Relaxed structures from a DFT study of interstitial H near the interface of SiO2 on Si(001) (model 2)

They can include metastable forms and reference structures, such as a clean host or a free molecule. Learned potentials proposed many of the starting structures, and made any amorphous part.

A periodic cell (H7O84Si167, charge -1), relaxed in r2SCAN:
258
Lattice="12.1738 0 0 0 12.1738 0 0.0833 -0.0539 29.9199" pbc="T T T"
H 8.248 10.905 0.022
H 12.139 8.179 0.053
Si 9.053 7.08 0.256
O 7.902 8.176 0.61
Si 4.076 5.237 0.681
Si 1.009 0.418 0.812
Si 5.712 10.36 0.829
H 3.537 1.284 1.011
Si 10.015 3.089 1.066
O 8.487 5.782 1.054
O 3.77 6.771 1.087
Si 11.181 7.799 1.11
Si 4.938 1.73 1.246
Si 0.012 4.118 1.223
O 2.092 11.425 1.17
Si 11 11.688 1.254
Si 7.205 8.927 1.927
O 2.813 9.033 1.98
Si 8.686 4.668 2.238
Si 1.134 2.348 2.295
Si 6.01 12.137 2.297
Si 9.89 1.183 2.422
Si 4.722 3.74 2.376
Si 12.041 6.084 2.478
Si 3.498 7.626 2.456
Si 10.986 9.699 2.481
Si 2.507 10.558 2.494
Si 5.568 7.968 3.521
Si 7.892 0.639 3.583
Si 6.709 4.274 3.555
Si 8.989 9.213 3.582
Si 2.942 3.002 3.702
Si 4.271 11.513 3.724
Si 11.614 1.812 3.846
Si 10.254 5.47 3.831
Si 1.769 6.66 3.752
Si 0.615 10.251 3.853
Si 6.084 6.116 4.931
Si 7.286 2.45 4.97
Si 9.607 7.378 5.028
Si 4.903 9.688 5.035
Si 8.468 11.001 5.007
Si 3.608 1.174 5.052
Si 2.361 4.822 5.084
Si 12.178 12.124 5.143
Si 10.944 3.65 5.152
Si 1.187 8.438 5.183
Si 4.26 5.464 6.341
Si 5.465 1.831 6.361
Si 9.078 3.03 6.419
Si 7.835 6.708 6.404
Si 11.463 7.891 6.438
Si 3.069 9.085 6.424
Si 6.679 10.357 6.4
Si 10.293 11.546 6.411
Si 1.826 0.582 6.467
Si 0.579 4.258 6.503
Si 6.07 0.006 7.742
Si 4.862 3.65 7.739
Si 9.706 1.199 7.771
Si 1.202 2.405 7.816
Si 8.482 4.876 7.762
Si 12.112 6.091 7.822
Si 3.649 7.265 7.766
Si 7.258 8.534 7.771
Si 10.908 9.734 7.787
Si 2.448 10.92 7.788
Si 7.891 0.585 9.12
Si 11.54 1.78 9.148
Si 3.042 3.033 9.136
Si 6.672 4.254 9.133
Si 1.803 6.708 9.135
Si 5.443 7.918 9.138
Si 9.083 9.122 9.134
Si 0.591 10.33 9.127
Si 4.265 11.572 9.127
Si 10.294 5.46 9.163
Si 3.644 1.199 10.507
Si 7.267 2.393 10.476
Si 10.914 3.605 10.486
Si 2.419 4.873 10.472
Si 6.082 6.103 10.485
Si 9.705 7.319 10.499
Si 1.2 8.533 10.518
Si 4.848 9.757 10.498
Si 8.503 10.947 10.5
Si 12.168 12.131 10.527
Si 9.091 2.962 11.832
Si 0.58 4.248 11.803
Si 4.255 5.484 11.824
Si 1.837 0.562 11.888
Si 5.463 1.793 11.876
Si 7.892 6.732 11.862
Si 11.524 7.936 11.866
Si 3.023 9.185 11.875
Si 6.674 10.368 11.852
Si 10.34 11.499 11.885
Si 8.482 4.829 13.107
Si 12.107 6.071 13.145
Si 9.694 1.135 13.222
Si 1.232 2.44 13.15
Si 4.885 3.66 13.184
Si 3.67 7.335 13.15
Si 7.333 8.601 13.229
Si 10.964 9.718 13.335
Si 6.015 12.128 13.272
Si 2.413 10.942 13.362
Si 1.787 6.737 14.393
Si 11.583 1.792 14.46
Si 3.066 3.039 14.509
Si 6.721 4.271 14.538
Si 10.256 5.427 14.48
Si 5.501 7.957 14.521
Si 7.852 0.517 14.605
Si 9.121 9.16 14.713
Si 0.583 10.344 14.78
Si 4.251 11.502 14.762
Si 2.529 4.98 15.704
Si 10.959 3.597 15.787
Si 6.337 6.203 15.828
Si 7.385 2.446 15.854
Si 9.388 7.112 15.887
Si 12.137 0.144 16.029
Si 3.652 1.287 15.973
Si 1.148 8.347 15.988
Si 4.845 9.567 16.125
Si 8.477 10.981 16.158
O 7.852 6.653 16.453
Si 0.599 4.475 16.962
Si 4.21 6.031 17.044
Si 11.477 7.282 17.142
Si 10.082 0.276 17.249
Si 5.556 1.99 17.203
Si 9.335 2.602 17.188
Si 3.2 8.222 17.309
Si 1.782 0.909 17.358
Si 6.745 9.947 17.539
O 12.109 5.844 17.612
O 5.312 3.329 18.098
O 6.028 0.846 18.25
H 2.16 11.948 18.238
Si 1.454 2.999 18.529
O 9.119 3.37 18.648
O 11.341 8.07 18.55
Si 4.265 4.401 18.713
O 2.997 8.529 18.917
O 2.888 3.604 19.048
Si 6.027 11.6 19.006
O 9.929 10.165 19.189
O 8.837 7.855 19.439
Si 7.28 8.391 19.353
Si 10.489 11.668 19.4
O 6.261 7.114 19.493
Si 10.251 8.642 19.571
O 4.531 11.358 19.595
O 0.483 2.94 19.827
O 12.069 11.728 19.824
O 4.877 4.935 20.114
Si 8.899 3.202 20.248
O 7.072 11.689 20.247
O 7.879 1.979 20.512
Si 2.952 8.335 20.527
H 7.046 9.201 20.57
O 9.648 0.072 20.663
Si 5.394 6.363 20.662
O 2.35 0.033 20.804
O 10.308 2.846 20.95
Si 8.114 0.464 21.028
O 8.271 4.508 20.978
O 4.09 7.273 21.011
O 1.456 7.918 20.98
O 10.977 8.646 21.004
Si 3.682 11.279 20.965
Si 11.887 2.734 21.223
O 3.268 9.746 21.234
Si 0.767 12.102 21.153
O 0.181 1.293 21.787
O 11.738 6.362 21.836
Si 12.206 7.903 21.755
O 6.343 6.011 21.936
O 0.644 10.922 22.219
O 4.629 11.747 22.18
O 0.074 3.826 22.337
Si 7.383 4.812 22.316
H 7.922 0.333 22.473
O 6.628 3.441 22.757
Si 12.037 5.278 22.985
O 0.112 8.63 23.212
Si 12.199 10.225 23.523
O 8.311 5.263 23.572
Si 4.649 0.006 23.736
O 5.017 1.575 23.744
O 1.236 5.727 23.685
O 10.684 10.777 23.7
Si 6.177 2.631 24.09
O 10.873 5.349 24.092
O 3.166 11.895 24.316
Si 9.46 4.837 24.647
O 5.722 11.376 24.618
O 9.581 3.221 24.735
O 7.408 1.814 24.765
O 0.924 10.601 24.82
O 8.232 10.71 24.823
O 3.353 5.174 24.966
O 5.718 6.324 24.976
O 6.408 8.888 24.971
Si 9.77 11.136 24.994
O 5.603 3.715 25.126
Si 1.766 5.328 25.146
O 9.758 0.58 25.201
Si 8.889 1.932 25.421
Si 6.756 10.414 25.396
Si 2.396 10.981 25.398
Si 4.842 5.069 25.521
O 1.086 3.901 25.552
O 3.202 9.614 25.714
Si 6.098 7.606 25.889
O 9.202 5.501 26.104
O 10.422 10.2 26.135
O 1.38 6.518 26.168
O 3.012 2.549 26.608
O 0.545 1.522 26.806
Si 1.441 2.893 26.775
O 7.391 7.278 26.799
O 4.839 7.91 26.849
O 2.282 11.787 26.792
O 8.766 2.247 26.996
O 6.672 10.573 27.016
O 4.8 5.142 27.133
Si 3.687 8.989 27.144
H 3.642 2.466 27.33
Si 8.306 6.062 27.339
O 12.074 8.418 27.335
Si 11.275 9.83 27.448
Si 1.14 7.362 27.528
Si 1.034 0.196 27.636
O 7.357 4.845 27.845
O 12.203 11.119 27.76
O 2.443 8.258 27.867
O 1.097 3.686 28.124
O 4.293 10.151 28.066
O 5.56 2.92 28.17
Si 5.82 4.519 28.212
O 5.445 0.325 28.251
O 9.607 0.226 28.385
Si 5.732 10.879 28.369
Si 8.964 1.709 28.496
O 9.183 6.629 28.58
O 0.93 6.26 28.707
O 10.204 9.772 28.663
O 1.372 0.697 29.143
Si 5.946 1.623 29.084
O 7.557 1.591 29.273
Si 1.306 4.77 29.289
O 9.848 2.75 29.366
Si 9.688 11.132 29.436
O 5.48 5.167 29.644
O 2.884 4.68 29.72

A periodic cell (H7O84Si167, net moment 1 μB), relaxed in r2SCAN:
258
Lattice="12.1738 0 0 0 12.1738 0 0.0833 -0.0539 29.9199" pbc="T T T"
H 12.142 8.182 0.044
H 8.265 10.895 0.091
Si 9.065 7.038 0.232
O 7.895 8.113 0.616
Si 4.077 5.265 0.668
Si 1.016 0.431 0.816
Si 6.163 10.545 0.765
H 3.506 1.339 1.009
O 8.512 5.731 1.019
Si 10.012 3.07 1.061
O 3.797 6.809 1.061
Si 11.18 7.784 1.09
Si 4.903 1.803 1.226
Si 0.004 4.11 1.207
O 2.112 11.448 1.178
Si 11.013 11.686 1.262
O 2.958 9.104 1.944
Si 7.239 8.843 1.956
Si 8.694 4.649 2.236
Si 5.977 0.07 2.322
Si 1.126 2.356 2.295
Si 9.887 1.173 2.42
Si 4.712 3.789 2.383
Si 3.51 7.642 2.439
Si 12.038 6.077 2.462
Si 10.98 9.682 2.459
Si 2.498 10.573 2.505
Si 5.561 7.956 3.535
Si 7.896 0.646 3.6
Si 6.715 4.279 3.551
Si 8.999 9.216 3.598
Si 2.934 3.022 3.696
Si 1.766 6.676 3.724
Si 4.259 11.524 3.744
Si 11.61 1.814 3.846
Si 10.256 5.467 3.823
Si 0.602 10.234 3.845
Si 6.099 6.109 4.938
Si 7.284 2.463 4.977
Si 9.609 7.367 5.03
Si 4.915 9.695 5.04
Si 8.463 11.003 5.016
Si 3.608 1.199 5.051
Si 2.362 4.844 5.073
Si 12.183 12.123 5.132
Si 10.946 3.654 5.151
Si 1.192 8.437 5.179
Si 4.26 5.473 6.338
Si 5.466 1.837 6.366
Si 9.083 3.033 6.42
Si 7.84 6.71 6.412
Si 11.467 7.895 6.436
Si 3.073 9.089 6.422
Si 6.683 10.359 6.414
Si 10.302 11.549 6.408
Si 1.829 0.584 6.46
Si 0.582 4.269 6.495
Si 6.071 0.012 7.747
Si 4.861 3.658 7.74
Si 9.709 1.2 7.769
Si 1.205 2.413 7.807
Si 8.482 4.875 7.767
Si 12.111 6.094 7.821
Si 3.651 7.271 7.766
Si 7.262 8.533 7.779
Si 10.909 9.736 7.786
Si 2.451 10.924 7.785
Si 7.895 0.587 9.121
Si 11.545 1.784 9.143
Si 3.042 3.037 9.133
Si 6.67 4.256 9.137
Si 1.802 6.713 9.132
Si 5.444 7.92 9.142
Si 9.088 9.124 9.137
Si 0.593 10.333 9.124
Si 4.266 11.574 9.129
Si 10.294 5.461 9.164
Si 3.645 1.203 10.506
Si 7.268 2.394 10.476
Si 10.916 3.605 10.485
Si 2.418 4.876 10.47
Si 6.081 6.104 10.488
Si 9.706 7.319 10.5
Si 1.201 8.536 10.516
Si 4.848 9.759 10.499
Si 8.505 10.949 10.501
Si 12.171 12.134 10.522
Si 9.093 2.964 11.831
Si 0.58 4.25 11.803
Si 4.253 5.486 11.825
Si 1.838 0.564 11.886
Si 5.464 1.794 11.876
Si 7.892 6.734 11.863
Si 11.525 7.938 11.865
Si 3.023 9.187 11.874
Si 6.675 10.37 11.851
Si 10.342 11.502 11.882
Si 1.232 2.441 13.149
Si 8.482 4.83 13.107
Si 12.107 6.072 13.144
Si 9.694 1.135 13.22
Si 4.885 3.661 13.183
Si 3.669 7.337 13.15
Si 7.333 8.603 13.23
Si 10.963 9.72 13.333
Si 6.016 12.128 13.272
Si 2.412 10.944 13.361
Si 1.786 6.739 14.392
Si 11.584 1.792 14.458
Si 3.066 3.039 14.508
Si 6.721 4.271 14.537
Si 10.256 5.428 14.478
Si 5.5 7.959 14.519
Si 7.854 0.516 14.604
Si 9.121 9.162 14.713
Si 0.583 10.344 14.778
Si 4.251 11.502 14.76
Si 2.53 4.981 15.701
Si 10.959 3.597 15.783
Si 6.336 6.204 15.827
Si 7.385 2.445 15.852
Si 9.387 7.112 15.886
Si 12.136 0.143 16.026
Si 3.653 1.286 15.971
Si 1.145 8.348 15.988
Si 4.845 9.568 16.124
Si 8.477 10.982 16.161
O 7.852 6.654 16.448
Si 0.6 4.475 16.958
Si 4.209 6.032 17.043
Si 11.475 7.281 17.144
Si 5.556 1.989 17.202
Si 9.337 2.602 17.184
Si 10.085 0.276 17.251
Si 3.199 8.224 17.306
Si 1.784 0.905 17.354
Si 6.743 9.948 17.54
O 12.11 5.843 17.607
O 5.311 3.331 18.092
O 6.024 0.846 18.249
H 2.159 11.944 18.235
Si 1.452 2.994 18.521
O 9.119 3.373 18.642
O 11.335 8.064 18.553
Si 4.262 4.399 18.71
O 2.996 8.533 18.914
O 2.885 3.599 19.042
Si 6.024 11.6 19.009
O 9.921 10.163 19.179
O 8.83 7.854 19.441
Si 7.273 8.389 19.353
Si 10.489 11.662 19.404
O 6.254 7.111 19.489
Si 10.244 8.642 19.569
O 4.53 11.361 19.605
O 0.477 2.925 19.814
O 12.067 11.706 19.839
O 4.871 4.932 20.112
Si 8.896 3.201 20.241
O 7.069 11.687 20.25
O 7.878 1.977 20.504
Si 2.947 8.336 20.523
H 7.036 9.199 20.57
O 9.646 0.067 20.665
Si 5.385 6.362 20.657
O 2.346 0.032 20.811
O 10.303 2.846 20.946
Si 8.113 0.464 21.025
O 8.265 4.506 20.971
O 4.082 7.271 21.007
O 1.45 7.92 20.972
O 10.972 8.656 21.003
Si 3.676 11.277 20.97
Si 11.884 2.729 21.213
O 3.263 9.744 21.236
Si 0.764 12.098 21.163
Si 12.2 7.905 21.744
O 0.173 1.291 21.786
O 11.729 6.364 21.82
O 6.333 6.009 21.933
O 0.654 10.933 22.25
O 4.615 11.74 22.197
O 0.079 3.826 22.319
Si 7.372 4.808 22.304
H 7.92 0.34 22.472
O 6.616 3.436 22.747
Si 12.029 5.276 22.963
O 0.109 8.622 23.208
Si 12.204 10.212 23.536
O 8.295 5.254 23.567
Si 4.631 0.014 23.745
O 1.221 5.729 23.678
O 10.688 10.764 23.721
O 4.993 1.584 23.751
Si 6.162 2.634 24.081
O 10.864 5.338 24.07
O 3.156 11.89 24.342
Si 9.454 4.827 24.626
O 5.713 11.402 24.642
O 9.573 3.212 24.727
O 7.389 1.815 24.765
O 0.933 10.556 24.845
O 8.222 10.705 24.852
O 3.336 5.172 24.956
O 5.694 6.343 24.974
O 6.376 8.904 24.985
Si 9.764 11.132 25
O 5.596 3.727 25.116
Si 1.748 5.325 25.135
O 9.744 0.575 25.203
Si 8.874 1.928 25.411
Si 6.738 10.425 25.4
Si 2.398 10.965 25.42
Si 4.827 5.078 25.503
O 1.079 3.897 25.551
O 3.244 9.624 25.762
Si 6.091 7.612 25.894
O 9.205 5.489 26.087
O 1.367 6.515 26.163
O 10.407 10.201 26.152
O 3.003 2.473 26.609
O 0.54 1.513 26.801
Si 1.447 2.879 26.762
O 7.403 7.282 26.777
O 2.271 11.756 26.823
O 4.861 7.91 26.898
O 8.75 2.238 26.991
O 6.636 10.578 27.035
O 4.774 5.144 27.119
Si 3.689 8.968 27.186
H 3.677 2.609 27.282
Si 8.307 6.056 27.311
O 12.071 8.422 27.345
Si 1.126 7.352 27.523
Si 11.267 9.83 27.454
Si 1.025 0.195 27.642
O 7.343 4.85 27.82
O 12.176 11.13 27.786
O 2.437 8.233 27.882
O 5.538 2.928 28.137
O 1.128 3.676 28.118
Si 5.807 4.53 28.187
O 4.285 10.099 28.176
O 5.39 0.323 28.283
O 9.56 0.208 28.395
Si 5.689 10.894 28.352
Si 8.936 1.702 28.488
O 9.186 6.616 28.556
O 0.904 6.25 28.701
O 10.191 9.764 28.675
O 1.362 0.704 29.148
Si 5.914 1.647 29.069
O 7.52 1.583 29.257
Si 1.301 4.766 29.279
O 9.821 2.733 29.366
Si 9.709 11.13 29.445
O 5.476 5.165 29.628
O 2.875 4.706 29.73

A periodic cell (H7O84Si167, net moment 1 μB), relaxed in r2SCAN:
258
Lattice="12.1738 0 0 0 12.1738 0 0.0833 -0.0539 29.9199" pbc="T T T"
H 12.07 8.149 0.038
Si 6.993 10.95 0.192
Si 8.991 7.039 0.288
Si 4.099 5.249 0.673
Si 0.927 0.366 0.803
O 7.853 8.097 0.837
O 8.493 5.675 1.014
H 3.523 1.236 1.05
Si 4.914 1.756 1.141
Si 10.028 3.056 1.091
O 3.819 6.783 1.09
Si 11.141 7.746 1.108
Si 0.025 4.099 1.206
O 2.029 11.378 1.157
Si 10.875 11.617 1.242
O 3.012 9.067 1.941
Si 6.148 0.022 2.086
H 6.874 9.939 2.123
Si 1.123 2.308 2.277
Si 4.736 3.727 2.348
Si 8.701 4.623 2.259
Si 7.395 8.569 2.368
Si 9.91 1.154 2.454
Si 12.043 6.05 2.477
Si 3.523 7.603 2.465
Si 10.997 9.638 2.483
Si 2.521 10.538 2.475
Si 7.922 0.578 3.58
Si 6.725 4.204 3.558
Si 4.395 11.45 3.575
Si 2.96 2.956 3.662
Si 1.778 6.635 3.739
Si 5.544 7.812 3.658
Si 10.283 5.415 3.849
Si 9.166 9.068 3.807
Si 0.643 10.189 3.846
Si 11.645 1.773 3.862
Si 3.696 1.109 4.958
Si 7.307 2.385 4.976
Si 6.109 5.982 5.01
Si 4.95 9.664 5.023
Si 8.501 10.945 5.037
Si 2.391 4.778 5.061
Si 0.047 12.073 5.133
Si 10.974 3.599 5.166
Si 9.715 7.245 5.177
Si 1.221 8.395 5.198
Si 1.906 0.518 6.412
Si 5.487 1.773 6.357
Si 9.106 2.972 6.423
Si 4.264 5.388 6.378
Si 3.111 9.057 6.42
Si 6.71 10.31 6.42
Si 10.34 11.509 6.421
Si 0.619 4.215 6.5
Si 7.863 6.632 6.46
Si 11.552 7.828 6.524
Si 9.742 1.153 7.783
Si 1.259 2.345 7.782
Si 4.875 3.578 7.761
Si 8.507 4.8 7.796
Si 3.681 7.227 7.767
Si 7.283 8.483 7.792
Si 10.941 9.696 7.809
Si 2.482 10.881 7.788
Si 6.095 12.135 7.754
Si 12.178 6.02 7.871
Si 7.919 0.542 9.127
Si 11.591 1.736 9.135
Si 9.11 9.082 9.146
Si 0.625 10.299 9.138
Si 4.29 11.529 9.139
Si 3.061 2.976 9.15
Si 6.687 4.193 9.152
Si 10.328 5.405 9.18
Si 1.854 6.667 9.165
Si 5.466 7.873 9.153
Si 3.663 1.151 10.524
Si 7.289 2.341 10.492
Si 10.955 3.552 10.491
Si 2.457 4.825 10.489
Si 6.103 6.054 10.493
Si 9.732 7.275 10.502
Si 1.228 8.498 10.529
Si 4.868 9.715 10.51
Si 8.524 10.907 10.511
Si 12.196 12.097 10.535
Si 9.12 2.921 11.833
Si 0.608 4.212 11.814
Si 4.282 5.443 11.841
Si 1.855 0.526 11.906
Si 5.48 1.753 11.89
Si 7.915 6.696 11.863
Si 11.545 7.903 11.871
Si 3.043 9.153 11.891
Si 6.692 10.333 11.861
Si 10.36 11.47 11.891
Si 8.507 4.795 13.103
Si 12.126 6.037 13.149
Si 9.709 1.103 13.231
Si 1.25 2.406 13.167
Si 4.904 3.622 13.198
Si 3.69 7.299 13.16
Si 7.352 8.565 13.233
Si 10.979 9.687 13.34
Si 6.027 12.091 13.283
Si 2.427 10.91 13.379
Si 1.802 6.708 14.397
Si 11.592 1.769 14.472
Si 3.081 3.01 14.526
Si 6.743 4.25 14.533
Si 10.272 5.4 14.482
Si 5.519 7.93 14.526
Si 7.86 0.494 14.611
Si 9.133 9.136 14.718
Si 0.591 10.318 14.789
Si 4.264 11.477 14.776
Si 2.538 4.954 15.715
Si 10.967 3.577 15.8
Si 6.352 6.176 15.833
Si 7.392 2.432 15.851
Si 9.401 7.085 15.888
Si 12.136 0.121 16.038
Si 3.662 1.26 15.993
Si 1.159 8.32 15.988
Si 4.861 9.543 16.128
Si 8.479 10.96 16.162
O 7.868 6.625 16.454
Si 0.605 4.461 16.977
Si 4.221 6.006 17.049
Si 11.485 7.266 17.145
Si 5.57 1.984 17.21
Si 9.332 2.591 17.197
Si 10.075 0.261 17.252
Si 3.212 8.202 17.302
Si 1.779 0.886 17.363
O 12.118 5.833 17.629
Si 6.752 9.933 17.551
O 5.317 3.306 18.129
O 6.092 0.834 18.225
H 2.136 11.907 18.224
Si 1.452 2.978 18.54
O 11.333 8.088 18.533
O 9.098 3.364 18.653
Si 4.264 4.383 18.727
O 3.004 8.533 18.902
Si 6.017 11.6 19.002
O 2.887 3.582 19.058
O 9.855 10.147 19.192
O 8.836 7.813 19.431
Si 7.286 8.372 19.352
Si 10.425 11.648 19.408
O 6.244 7.112 19.481
O 4.491 11.407 19.531
Si 10.233 8.633 19.56
O 0.471 2.923 19.83
O 11.997 11.685 19.848
O 4.853 4.945 20.127
Si 8.874 3.208 20.255
O 7.004 11.696 20.29
O 7.842 1.996 20.522
Si 2.953 8.366 20.514
H 7.069 9.183 20.572
O 2.274 0.054 20.701
O 9.585 0.068 20.662
Si 5.375 6.379 20.658
Si 3.621 11.335 20.889
Si 8.062 0.479 21.042
O 10.285 2.853 20.951
O 8.26 4.52 20.992
O 4.083 7.303 21.012
O 1.457 7.953 20.968
O 10.972 8.664 20.987
Si 0.719 12.101 21.142
Si 11.864 2.736 21.223
O 3.274 9.791 21.195
Si 12.202 7.918 21.731
O 0.134 1.287 21.79
O 11.736 6.373 21.792
O 6.328 6.038 21.932
O 4.498 11.905 22.107
O 0.692 10.941 22.239
O 0.063 3.837 22.328
Si 7.366 4.846 22.322
H 7.884 0.368 22.491
O 6.614 3.481 22.785
Si 12.011 5.297 22.954
O 0.104 8.634 23.195
Si 12.232 10.224 23.525
O 8.272 5.318 23.589
Si 4.583 0.098 23.669
O 1.182 5.778 23.687
O 10.735 10.812 23.714
O 4.963 1.658 23.759
Si 6.131 2.698 24.118
O 10.838 5.378 24.051
O 5.729 11.412 24.388
O 3.147 11.973 24.355
Si 9.438 4.867 24.631
O 9.544 3.247 24.684
O 8.235 10.698 24.653
O 7.344 1.879 24.833
O 0.963 10.55 24.831
O 5.627 6.405 24.918
O 6.363 8.921 24.853
O 3.266 5.226 24.983
Si 9.748 11.149 24.951
O 5.534 3.796 25.134
O 9.689 0.59 25.182
Si 1.681 5.407 25.162
Si 6.737 10.457 25.181
Si 8.864 1.97 25.404
Si 2.397 11.029 25.423
Si 4.769 5.159 25.493
O 1.003 3.984 25.586
Si 6.077 7.671 25.817
O 3.315 9.742 25.769
O 9.222 5.517 26.11
O 10.326 10.214 26.141
O 1.307 6.625 26.167
O 2.929 2.477 26.59
O 7.404 7.326 26.673
O 0.473 1.575 26.815
Si 1.393 2.933 26.765
O 6.626 10.702 26.79
O 2.18 11.785 26.832
O 4.892 8.004 26.863
O 8.843 2.312 26.978
O 4.729 5.288 27.107
H 3.653 2.731 27.174
Si 3.739 9.071 27.191
Si 8.271 6.111 27.287
O 12.027 8.511 27.439
Si 1.121 7.46 27.545
Si 11.144 9.892 27.491
Si 0.932 0.236 27.64
O 7.292 4.9 27.755
O 12.04 11.208 27.785
O 2.447 8.354 27.851
O 5.348 0.469 28.021
O 5.389 3.045 28.062
O 1.116 3.733 28.128
Si 5.755 4.623 28.149
Si 5.773 11.065 28.141
O 4.399 10.18 28.178
O 9.41 0.241 28.448
Si 8.892 1.776 28.483
O 9.049 6.702 28.592
O 0.974 6.324 28.714
O 10.009 9.822 28.67
Si 5.815 1.738 28.926
O 7.42 1.801 29.141
O 1.288 0.702 29.156
Si 1.318 4.82 29.284
O 9.804 2.739 29.404
Si 9.402 11.132 29.488
O 5.488 5.211 29.62
O 2.89 4.711 29.737
